Tetragonal LaHgGa2Al4 from first principles

LaHgGa2Al4 was modelled from LaAuGa2Al4 (P4/mmm; itself a constructed crystal) by replacing Au by Hg.

PBEsol: plane-wave DFT (VASP), gave the structure
HSE06: hybrid DFT (VASP), at the PBEsol geometry
MACE-MPA-0: machine-learned potential, relaxed for itself
r2SCAN: meta-GGA DFT (GPAW), relaxed for itself

Computing times, on virtual CPUs of a shared Intel Xeon server
Method | k-points | One run
PBEsol (VASP) | 9×9×5 | not given
r2SCAN (GPAW) | 9×9×5 | 4 min on 4 CPUs
TM (VASP) | 9×9×5 | not given
HSE06 (VASP) | 8×8×4 | not given
HSE12s (VASP) | 8×8×4 | not given
MACE-MPA-0 | n/a | under 1 s on 1 CPU
One run is the wall time to compute the 8-atom cell from scratch, at fixed geometry with those k-points, plus any analysis of its bands, orbitals and charges, which differs between methods. HSE06 (VASP) takes its exact exchange from every second k-point along each axis.

HSE06 tends to make a metal's bands too wide and its moments too large, so a GGA is often nearer to measurement. The density of states is a broadened average over interpolated bands, and can be 20% or more from the value at the Fermi level itself.

The crystal is tetragonal (P4/mmm). Its primitive cell in POSCAR format:
LaHgGa2Al4
1.0
4.5122 0 0
0 4.5122 0
0 0 7.894
Al Ga La Hg
4 2 1 1
Direct
0 0.5 0.3163
0 0.5 0.6837
0.5 0 0.3163
0.5 0 0.6837
0.5 0.5 0.1535
0.5 0.5 0.8465
0 0 0
0 0 0.5

At 0 K, PBEsol finds no imaginary vibration at the zone centre.

Property | PBEsol | HSE06 | MACE-MPA-0 | r2SCAN
Formation energy (eV/atom) | −0.266 | n/a | −0.256 | −0.257
Volume per atom (Å³) | 20.09 | n/a | 20.43 | 20.60
Bulk modulus (GPa) | 76 | n/a | 72 | 76
Density of states at E_F (states/eV per atom) | 0.34 | 0.24 | n/a | 0.31
Shear modulus (GPa) | 39 | n/a | 26 | 39
Debye temperature from elasticity (K) | 311 | n/a | 256 | 310
Highest phonon at Γ (cm⁻¹) | 309 | n/a | 274 | 314

It has no band gap in PBEsol. It has none in HSE06 or HSE12s either.